Relaxed structures: In0.4375Ga0.5625Sb/AlSb on In0.25Al0.75Sb(001)

Each layer is strained to the substrate's lattice, and an alloy is one quasirandom cell.

A superlattice of the two layers (Al24Ga14In10Sb48), relaxed in r2SCAN:
96
Lattice="8.8459 0 0 0 8.8459 0 0 0 37.2052" pbc="T T T"
Ga 4.443 4.44 0.807
In 8.824 4.438 0.84
In 8.824 8.83 0.847
Ga 4.444 8.827 0.854
Sb 6.523 4.421 2.447
Sb 2.319 4.5 2.374
Sb 2.299 8.761 2.413
Sb 6.546 0.003 2.487
In 2.254 2.225 4.005
Ga 6.57 2.231 3.977
Ga 2.265 6.612 3.96
Ga 6.586 6.616 3.962
Sb 0 6.553 5.399
Sb 8.728 2.301 5.515
Sb 4.428 6.631 5.528
Sb 4.524 2.21 5.646
Ga 4.452 4.457 7.072
Ga 8.802 4.464 7.054
Ga 4.46 8.808 7.074
In 8.806 8.813 7.075
Sb 2.215 4.427 8.509
Sb 2.316 0.002 8.599
Sb 6.614 4.523 8.623
Sb 6.525 8.744 8.714
In 2.283 2.241 10.267
In 6.576 2.235 10.271
In 2.267 6.611 10.264
Ga 6.566 6.609 10.265
Sb 8.738 6.631 11.75
Sb 0.007 2.213 11.869
Sb 4.522 6.611 11.964
Sb 4.431 2.229 12.082
Ga 4.463 4.458 13.548
In 8.809 4.464 13.504
Ga 4.464 8.807 13.517
In 8.81 8.803 13.497
Sb 2.3 8.729 15.046
Sb 2.294 4.534 15.059
Sb 6.555 4.426 15.179
Sb 6.55 8.841 15.166
In 2.24 2.206 16.619
Ga 6.595 2.209 16.669
Ga 2.248 6.634 16.662
Ga 6.603 6.636 16.676
Sb 0.005 6.641 18.145
Sb 8.764 2.206 18.208
Sb 4.422 6.635 18.218
Sb 4.497 2.21 18.282
Al 4.436 4.438 19.749
Al 8.832 4.439 19.695
Al 8.832 8.832 19.7
Al 4.436 8.83 19.751
Sb 2.199 0 21.23
Sb 2.198 4.424 21.228
Sb 6.648 4.442 21.259
Sb 6.648 8.827 21.26
Al 2.206 2.212 22.754
Al 6.642 2.212 22.758
Al 2.205 6.635 22.757
Al 6.642 6.634 22.791
Sb 0.002 2.212 24.284
Sb 4.423 2.212 24.273
Sb 0.009 6.635 24.297
Sb 4.415 6.635 24.285
Al 0.004 0.003 25.807
Al 4.422 0.003 25.804
Al 0.004 4.421 25.807
Al 4.422 4.421 25.803
Sb 2.211 0.002 27.327
Sb 6.637 0.001 27.324
Sb 2.211 4.422 27.326
Sb 6.637 4.423 27.322
Al 2.208 2.213 28.844
Al 6.641 2.213 28.844
Al 2.208 6.635 28.846
Al 6.641 6.635 28.845
Sb 4.423 2.213 30.348
Sb 0.003 2.214 30.376
Sb 0.002 6.634 30.38
Sb 4.424 6.634 30.354
Al 0.004 0.003 31.901
Al 4.422 0.004 31.862
Al 0.004 4.421 31.908
Al 4.423 4.42 31.865
Sb 2.236 0.004 33.407
Sb 6.614 0.01 33.393
Sb 2.238 4.42 33.414
Sb 6.612 4.413 33.401
Al 2.253 2.208 34.94
Al 6.597 2.208 34.936
Al 2.254 6.639 34.928
Al 6.6 6.639 34.895
Sb 8.833 6.637 36.329
Sb 0.001 2.209 36.364
Sb 4.426 2.2 36.532
Sb 4.447 6.645 36.495
